Relaxed structures: amorphous Hf78Si9Ge5Te8 oxide

A learned potential made each cell by melting and quenching, and DFT then relaxed it at 0 K.

A cell of the glass, with its volume free (Ge2Hf26O68Si3Te3), relaxed in r2SCAN+rVV10:
102
Lattice="10.8865 0 0 0 10.8865 0 0 0 10.8865" pbc="T T T"
Te 8.355 0.919 0.146
O 1.7 6.23 0.237
O 7.545 6.195 0.403
O 7.084 8.763 0.412
O 4.743 2.477 0.476
O 9.451 4.631 0.613
O 3.933 10.867 0.565
O 1.149 0.191 0.848
O 4.314 5.903 0.793
Ge 2.546 9.893 0.904
Hf 0.568 4.817 1.007
Hf 5.856 7.306 1.145
Si 4.409 1.277 1.484
O 9.802 7.357 1.631
O 10.569 2.086 2.245
Ge 3.715 5.078 2.238
O 5.704 0.728 2.276
Hf 8.649 5.672 2.263
O 4.72 8.542 2.258
O 2.086 4.432 2.409
O 2.12 9.079 2.361
O 3.273 1.587 2.607
Te 0.704 0.598 2.738
O 4.724 3.832 2.944
O 10.405 4.637 2.887
O 6.779 6.479 2.921
O 10.219 10.123 2.858
O 8.244 1.251 3.183
O 1.333 6.836 3.299
Hf 5.753 9.935 3.327
Hf 10.701 8.168 3.444
O 7.673 9.241 3.351
O 7.744 4.201 3.452
O 4.078 6.187 3.59
Hf 9.187 2.85 3.783
Hf 3.265 8.121 3.9
O 9.35 6.679 3.98
Hf 1.106 5.088 4.254
Hf 3.723 2.454 4.369
Hf 5.899 4.911 4.408
O 4.063 9.946 4.485
Hf 8.661 10.715 4.503
O 5.637 8.116 4.636
O 10.396 1.047 4.715
Hf 7.647 7.598 4.708
O 1.325 8.858 4.809
O 5.705 2.945 4.987
O 2.732 4.099 5.001
O 6.591 10.822 5.041
O 1.952 1.648 5.058
O 10.853 3.501 5.078
O 9.557 8.88 5.116
Si 0.501 2.034 5.557
O 8.277 2.34 5.699
O 7.016 5.924 5.762
O 1.494 6.18 5.92
O 3.473 7.762 5.996
O 4.28 1.305 6.054
Hf 6.287 1.465 6.248
O 4.792 5.006 6.287
Hf 5.106 9.106 6.341
O 7.383 8.607 6.39
O 8.805 0.034 6.728
Hf 1.653 8.379 6.685
Hf 2.859 5.053 6.951
O 0.116 1.933 7.122
O 10.429 7.325 7.186
Hf 9.168 8.982 7.211
O 3.195 9.814 7.384
Te 2.924 0.919 7.509
Hf 8.975 1.894 7.578
O 2.507 3.238 7.71
Hf 5.972 5.876 7.732
O 5.885 10.47 7.674
O 0.281 9.698 7.839
O 5.543 7.849 7.941
O 7.027 2.11 8.006
O 0.814 5.03 8.185
O 7.835 5.984 8.407
Si 0.187 6.499 8.434
O 1.637 7.326 8.536
O 3.872 5.831 8.591
O 4.294 1.427 8.699
O 9.563 3.502 8.748
Hf 0.802 3.089 8.846
O 8.127 8.803 8.955
O 1.526 1.134 9.219
O 6.151 4.312 9.251
Hf 6.21 9.308 9.326
O 9.516 0.882 9.47
Hf 5.743 2.39 9.67
O 10.077 6.571 9.71
Hf 0.497 10.382 9.695
Hf 8.223 4.684 9.824
Hf 3.084 7.029 10.013
O 6.733 0.384 10.159
O 2.108 9.071 10.297
O 4.8 8.11 10.386
O 7.666 2.671 10.692
O 1.087 3.402 10.724
Hf 8.917 7.939 10.772
O 9.943 9.589 10.801

A cell of the glass, with its volume free (GeHf26O66Si3Te3), relaxed in r2SCAN+rVV10:
99
Lattice="10.8377 0 0 0 10.8377 0 0 0 10.8377" pbc="T T T"
O 3.7 9.484 0.003
Hf 5.105 2.268 0.122
O 5.329 7.509 0.201
Hf 5.845 9.74 0.275
Hf 2.737 3.986 0.738
O 4.838 4.242 0.695
Hf 8.437 1.9 0.849
O 1.524 8.184 0.819
O 1.146 0.47 0.918
O 3.296 2.165 0.921
O 10.094 6.512 1.026
O 9.1 3.998 1.057
Hf 9.336 8.403 1.091
O 5.383 0.617 1.318
O 0.991 4.687 1.404
O 3.182 6.26 1.395
O 7.046 5.953 1.974
Hf 1.206 6.581 2.015
O 9.966 10.017 2.013
Si 0.159 0.406 2.167
Hf 5.116 5.567 2.168
O 6.566 9.321 2.226
O 10.079 1.76 2.262
Hf 8.871 5.433 2.525
O 7.576 1.374 2.702
O 8.757 7.633 2.842
O 3.304 4.349 2.998
Hf 5.964 0.207 3.218
O 5.736 4.095 3.427
O 3.977 10.012 3.361
O 1.093 0.339 3.469
O 10.725 5.828 3.523
O 5.121 7.225 3.534
O 1.913 7.477 3.654
O 8.448 3.929 3.827
O 4.574 1.643 3.907
Hf 7.111 8.028 3.884
Hf 9.134 1.963 4.109
Ge 4.153 3.391 4.23
Hf 2.802 0.543 4.303
Hf 3.637 8.272 4.341
O 6.416 9.75 4.823
O 9.491 0.193 4.877
O 7.379 6.191 4.888
O 2.522 2.547 5.034
O 10.691 2.782 4.979
Hf 6.891 4.212 5.139
Te 0.689 6.595 5.257
O 7.467 2.116 5.471
O 8.609 8.313 5.476
O 1.395 4.858 5.62
O 2.573 9.957 5.597
Si 1.168 3.246 5.738
O 4.941 3.858 5.773
O 2.501 7.054 5.999
O 4.534 8.364 6.099
Hf 9.672 9.831 6.374
O 5.506 0.792 6.74
Si 7.039 1.335 6.843
Hf 8.295 6.696 6.768
O 7.714 4.684 6.937
O 0.598 8.848 6.962
Hf 5.862 9.507 7.029
O 10.281 6.375 7.074
Hf 2.718 8.634 7.221
O 7.76 10.694 7.152
O 1.121 2.742 7.275
O 6.608 7.563 7.361
O 3.998 10.039 7.907
O 10.097 0.332 7.958
Te 3.729 1.148 8.133
O 7.27 2.27 8.096
O 8.98 8.593 8.063
Te 4.057 5.005 8.351
O 4.187 7.183 8.608
Hf 10.773 7.729 8.622
Hf 0.24 1.966 8.904
Hf 7.685 4.05 8.911
O 5.84 5.213 9.021
O 1.979 0.635 9.094
O 4.174 3.128 9.101
O 9.646 3.563 9.096
O 8.236 6.104 9.1
O 1.91 8.378 9.1
O 6.318 9.369 9.069
Hf 8.708 10.327 9.326
Hf 6.561 7.26 9.377
O 4.886 0.808 9.566
O 0.504 6.155 9.599
O 3.045 5.349 9.913
O 1.168 3.244 10.21
O 10.368 9.227 10.152
O 9.706 1.15 10.3
Hf 3.353 7.416 10.516
O 7.063 2.971 10.641
Hf 10.58 4.668 10.586
Hf 1.759 9.951 10.551
O 7.802 8.457 10.708
O 7.498 0.208 10.807

A cell of the glass, with its volume free (Ge2Hf26O66Si3Te2), relaxed in r2SCAN+rVV10:
99
Lattice="10.8167 0 0 0 10.8167 0 0 0 10.8167" pbc="T T T"
Si 6.154 5.287 0.095
Te 3.123 6.645 0.113
Hf 7.738 2.564 0.215
O 9.898 6.151 0.221
O 2.633 3.447 0.318
O 2.77 10.311 0.395
O 0.602 1.398 0.488
O 7.265 6.447 0.545
O 8.592 8.716 0.506
Hf 1.001 9.251 0.651
O 6.047 3.864 0.954
O 4.89 6.251 1.097
Hf 7.377 10.31 1.249
O 3.826 1.388 1.492
O 6.602 1.379 1.452
O 2.62 7.877 1.503
O 5.435 9.411 1.613
O 9.031 3.058 1.676
Si 2.196 3.904 1.792
O 2.014 5.526 1.75
Hf 8.992 7.054 1.75
O 10.814 8.027 1.948
Te 3.876 10.403 2.138
Hf 10.602 1.597 2.38
O 0.853 3.315 2.377
O 0.944 10.388 2.375
O 8.947 0.17 2.547
Hf 5.303 2.629 2.586
Hf 5.927 7.171 2.668
O 7.654 8.573 2.814
O 3.41 3.572 2.888
O 7.558 6.035 2.975
O 10.151 5.845 3.126
Hf 1.184 6.774 3.1
Hf 8.782 4.243 3.323
O 5.062 0.713 3.359
O 6.873 3.529 3.642
O 5.023 5.799 3.878
O 1.025 1.324 3.991
O 9.732 2.683 4.084
Hf 8.734 9.788 4.131
O 2.271 8.117 4.271
O 5.102 8.177 4.326
Hf 1.512 10.14 4.338
O 2.216 5.58 4.464
O 10.593 9.105 4.634
O 4.857 2.774 4.797
O 6.769 10.264 4.782
Hf 2.961 3.734 5.003
Hf 3.702 6.839 5.222
O 9.141 0.533 5.348
Hf 6.135 4.64 5.297
O 8.42 4.953 5.315
O 3.339 10.627 5.298
Hf 5.229 0.776 5.37
Hf 0.063 2.088 5.618
Hf 6.508 8.54 5.813
O 8.477 8.572 5.915
O 0.287 4.084 5.995
O 4.091 4.921 6.062
O 10.716 6.822 6.132
O 0.708 0.147 6.167
O 2.117 2.351 6.165
Ge 9.896 5.301 6.252
O 6.031 6.599 6.371
Si 8.504 0.751 6.794
Hf 10.436 8.664 6.774
O 6.908 0.867 6.889
O 6.475 3.764 6.975
O 4.414 1.227 7.117
O 9.273 2.172 7.142
Hf 2.49 0.48 7.181
O 3.589 7.427 7.275
O 1.514 9.111 7.413
O 5.786 9.22 7.465
O 9.195 5.074 7.893
O 9.189 10.55 7.89
Hf 7.912 3.368 8.183
Hf 5.464 7.109 8.337
O 9.691 7.863 8.504
Ge 2.79 8.536 8.531
O 3.54 10.146 8.548
Hf 5.572 0.428 8.666
O 1.457 1.297 8.803
O 7.292 7.599 8.983
O 6.907 1.973 9.209
O 5.315 5.533 9.517
Hf 8.762 6.243 9.509
Hf 8.511 9.326 9.464
Hf 10.392 1.115 9.653
O 4.395 1.559 9.701
O 9.374 2.808 9.695
O 4.179 7.915 9.76
O 7.528 4.525 9.911
O 1.722 7.922 9.878
O 10.588 9.895 10.036
O 6.67 10.103 10.002
Hf 2.689 1.543 10.536
O 8.654 0.591 10.764

A cell of the glass, with its volume free (Ge2Hf26O68Si3Te3), relaxed in r2SCAN+rVV10:
102
Lattice="10.9625 0 0 0 10.9625 0 0 0 10.9625" pbc="T T T"
O 4.186 9.863 0.008
O 7.514 0.809 0.208
O 0.988 10.388 0.397
Hf 0.856 7.624 0.483
Hf 4.855 7.83 0.472
O 6.977 3.512 0.696
O 1.603 3.221 0.833
O 10.166 1.176 0.866
O 2.954 1.051 1.287
O 5.045 5.776 1.276
O 6.523 8.152 1.5
O 4.167 3.128 1.584
Hf 0.328 4.608 1.62
O 10.06 8.289 1.632
Hf 2.949 9.989 1.686
Si 7.497 0.571 1.825
O 9.364 4.708 1.903
O 8.533 10.269 1.991
O 3.86 8.304 2.074
Hf 10.651 10.407 2.063
O 1.282 8.939 2.239
O 0.99 6.347 2.33
O 6.031 0.214 2.368
Hf 8.074 8.334 2.514
O 8.19 1.771 2.642
Hf 2.364 2.381 2.687
Hf 5.16 4.413 2.806
O 0.925 0.672 3.192
O 7.022 5.181 3.156
Si 8.606 5.236 3.231
O 0.714 3.483 3.351
O 3.088 4.42 3.354
O 9.111 6.769 3.559
Hf 0.191 7.662 3.641
O 3.583 10.44 3.609
O 5.897 2.719 3.868
O 10.29 9.627 4.026
Hf 5.198 0.785 4.09
O 7.3 8.919 4.204
O 3.457 1.96 4.356
O 9.035 4.167 4.418
Hf 7.873 2.427 4.475
O 4.791 5.759 4.569
O 1.748 8.267 4.7
Te 2.842 5.587 4.848
O 9.754 1.806 5.045
O 0.254 5.817 4.974
Ge 2.969 9.467 4.991
Hf 0.187 0.295 5.185
O 7.026 0.664 5.179
Hf 10.891 3.561 5.223
O 4.38 8.633 5.459
O 1.1 2.045 5.921
Hf 8.025 9.472 5.923
O 2.111 10.735 5.921
O 4.664 0.481 6.091
O 2.836 4.144 6.136
Hf 5.327 7.066 6.138
Hf 3.078 1.784 6.305
O 7.224 2.943 6.478
O 8.267 5.572 6.579
O 9.323 8.085 6.573
O 10.104 10.457 6.66
Hf 10.164 6.263 6.751
O 6.731 8.211 6.812
O 10.852 4.254 7.114
O 3.633 6.65 7.139
O 5.632 5.2 7.23
O 0.819 7.819 7.239
Hf 6.201 1.278 7.256
Ge 7.226 4.463 7.373
O 4.52 2.631 7.458
O 7.461 10.602 7.474
Hf 3.717 4.601 8.093
Hf 10.381 9.054 8.115
O 3.453 9.381 8.487
Hf 2.354 7.695 8.589
O 10.174 6.165 8.683
O 7.558 1.648 8.846
O 2.121 5.691 8.785
O 5.513 0.165 8.985
O 2.147 3.279 9.002
O 7.429 4.222 9.113
Hf 0.415 4.568 9.112
Te 7.28 7.317 9.182
O 8.698 8.768 9.246
O 9.919 10.89 9.395
O 3.136 0.876 9.537
Si 4.069 10.513 9.461
Hf 7.53 10.539 9.472
O 5.245 6.593 9.628
O 0.634 8.467 9.631
O 4.544 3.902 9.856
O 6.367 8.848 9.929
O 10.16 3.159 10.027
Te 0.277 0.945 10.309
Hf 8.215 2.691 10.371
Hf 3.225 2.564 10.68
Hf 6.07 4.982 10.717
O 2.727 7.573 10.71
O 7.636 6.398 10.791
O 0.441 5.697 10.899

A cell of the glass, with its volume free (GeHf26O66Si3Te3), relaxed in r2SCAN+rVV10:
99
Lattice="10.6854 0 0 0 10.6854 0 0 0 10.6854" pbc="T T T"
O 5.871 4.166 0.203
Si 9.918 7.552 0.193
O 8.128 0.046 0.285
O 10.565 2.327 0.569
O 10.437 8.943 0.941
Hf 9.898 0.369 1.075
O 7.862 5.476 1.232
O 3.524 8.48 1.175
O 8.084 2.864 1.329
Hf 9.601 4.295 1.305
O 4.065 6.101 1.432
O 6.04 1.22 1.511
O 10.114 6.494 1.451
O 6.421 9.044 1.642
Hf 4.776 10.313 1.63
Hf 1.785 2.227 1.731
O 3.686 3.269 1.676
Hf 6.014 5.576 1.796
O 0.824 4.001 2.072
O 0.767 0.543 2.344
O 3.164 0.584 2.366
O 1.747 6.324 2.492
Te 3.252 7.399 2.77
O 8.917 0.94 2.872
O 1.773 8.747 2.882
Hf 10.596 7.879 2.959
Hf 7.183 2.111 3.11
O 8.806 8.849 3.06
O 5.942 4.139 3.172
O 6.027 6.86 3.326
Ge 4.093 3.396 3.382
Hf 6.801 8.697 3.631
O 9.77 4.683 3.68
O 4.919 9.712 3.717
O 2.308 2.832 3.782
Hf 1.185 4.894 3.876
Hf 1.84 10.486 3.941
O 5.086 2.094 4.043
O 3.719 5.001 4.07
O 6.996 0.386 4.345
O 8.077 3.116 4.639
O 0.409 6.697 4.576
O 0.097 9.269 4.627
Hf 9.151 10.543 4.623
O 0.384 1.003 4.852
Si 8.761 4.569 5.017
Hf 5.517 5.583 5.067
O 7.69 5.817 5.157
Hf 5.105 0.491 5.257
O 3.041 0.76 5.326
O 7.956 8.928 5.343
O 2.591 8.6 5.485
O 5.797 7.532 5.723
O 1.671 4.22 5.775
Hf 1.654 2.195 5.899
O 6.009 4.081 6.225
Hf 0.702 7.979 6.195
O 9.603 4.52 6.42
O 3.969 5.975 6.501
O 8.811 0.36 6.566
Hf 4.038 8.026 6.671
Hf 7.635 7.56 6.794
O 4.855 9.909 6.811
O 9.633 7.476 7.006
O 5.398 1.718 7.06
O 0.034 2.05 7.234
Te 8.8 2.094 7.255
O 1.317 6.413 7.295
Si 5.709 3.263 7.558
Hf 2.556 4.786 7.615
O 0.889 9.464 7.602
O 2.376 2.636 7.722
O 7.947 5.943 8.081
Hf 10.116 5.745 8.164
O 4.448 3.967 8.28
O 6.77 8.469 8.284
Hf 4.812 0.268 8.601
O 3.495 8.093 8.564
O 6.911 3.367 8.706
O 0.791 4.314 8.722
O 2.799 0.178 8.874
O 6.795 0.329 9.035
O 9.101 1.995 9.142
Hf 0.685 2.34 9.208
Te 1.55 9.541 9.327
O 0.09 7.133 9.59
O 3.181 5.472 9.668
Hf 7.365 5.284 9.83
O 0.381 0.268 9.894
O 4.959 1.884 9.856
O 9.314 4.752 9.998
Hf 7.019 9.164 10.175
Hf 3.994 3.634 10.327
Hf 4.038 7.204 10.273
O 4.978 9.684 10.28
Hf 7.034 1.841 10.401
O 5.953 6.786 10.369
O 8.386 7.686 10.415
O 2.301 2.497 10.461

A cell of the glass, with its volume free (Ge2Hf26O66Si3Te2), relaxed in r2SCAN+rVV10:
99
Lattice="10.9787 0 0 0 10.9787 0 0 0 10.9787" pbc="T T T"
O 7.459 4.913 0.022
O 3.89 6.641 0.069
O 2.311 0.998 0.27
O 4.91 3.899 0.281
O 1.113 5.782 0.269
Hf 5.038 8.166 0.368
Hf 5.615 1.71 0.74
Hf 3.088 4.936 0.735
O 2.47 9.385 0.654
Hf 9.113 10.934 0.712
O 0.182 8.107 1.02
O 8.131 9.143 1.137
O 10.238 1.596 1.222
Hf 1.169 2.44 1.18
O 6.478 7.06 1.174
O 7.069 0.53 1.287
Hf 6.308 5.047 1.675
Ge 0.588 6.594 1.737
O 5.002 9.555 1.838
O 9.986 5.934 2.044
O 4.316 1.263 2.145
Hf 8.419 7.435 2.131
Hf 3.142 10.716 2.124
O 6.492 2.992 2.236
O 2.459 3.673 2.266
O 2.224 6.468 2.405
O 4.481 5.492 2.459
O 1.415 0.953 2.727
O 0.058 3.341 2.832
O 7.801 5.426 2.855
Hf 6.761 10.122 2.85
O 9.016 10.849 2.878
Hf 10.329 1.332 3.313
O 9.864 8.274 3.296
Si 3.468 6.246 3.483
O 7.192 8.142 3.543
O 8.735 2.667 3.593
Si 7.107 2.517 3.677
Hf 9.508 4.623 3.727
O 2.814 10.137 4.026
O 6.806 0.994 4.122
O 3.955 7.597 4.127
Hf 1.68 3.672 4.216
O 0.406 5.419 4.18
O 5.386 10.032 4.311
O 3.104 5.177 4.638
Ge 9.808 9.382 4.617
O 6.648 3.615 4.749
O 10.88 10.731 4.718
O 0.436 2.097 4.964
O 2.998 2.171 4.955
O 8.911 6.178 5.026
O 8.158 9.781 5.242
Hf 1.776 0.437 5.257
Hf 7.692 7.68 5.51
Hf 3.881 9.039 5.496
O 9.831 4.072 5.833
O 10.194 8.157 5.925
Hf 6.314 10.902 5.899
O 6.356 6.273 6.05
Hf 10.731 5.955 6.057
O 1.528 6.989 6.277
O 5.847 8.866 6.319
O 4.229 0.066 6.37
O 1.367 4.312 6.367
Hf 6.328 4.342 6.53
O 1.958 9.653 6.452
O 4.371 3.985 6.707
Hf 3.835 2.022 6.826
Hf 2.975 5.643 6.77
O 6.088 1.797 6.885
Hf 10.925 2.695 6.959
O 3.887 7.485 7.027
O 1.765 1.447 7.11
O 9.304 1.601 7.172
Hf 0.694 8.475 7.523
O 7.815 7.885 7.618
O 7.299 10.602 7.753
Hf 5.718 7.476 7.872
O 7.491 3.723 8.049
O 10.067 9.673 8.006
O 10.836 6.445 8.116
Hf 7.718 1.622 8.306
O 5.605 5.549 8.405
O 2.566 5.342 8.657
O 10.83 3.51 8.758
Te 8.421 9.417 8.815
O 3.755 2.006 8.894
Hf 0.792 5.091 9.36
O 1.282 8.552 9.446
O 5.713 8.513 9.538
Te 3.13 0.403 9.64
Hf 6.3 4.198 9.692
O 8.553 0.375 9.77
O 6.573 2.222 9.95
O 4.709 0.131 10.589
O 1.884 3.592 10.689
O 10.863 10.264 10.938
Si 0.991 9.086 10.956
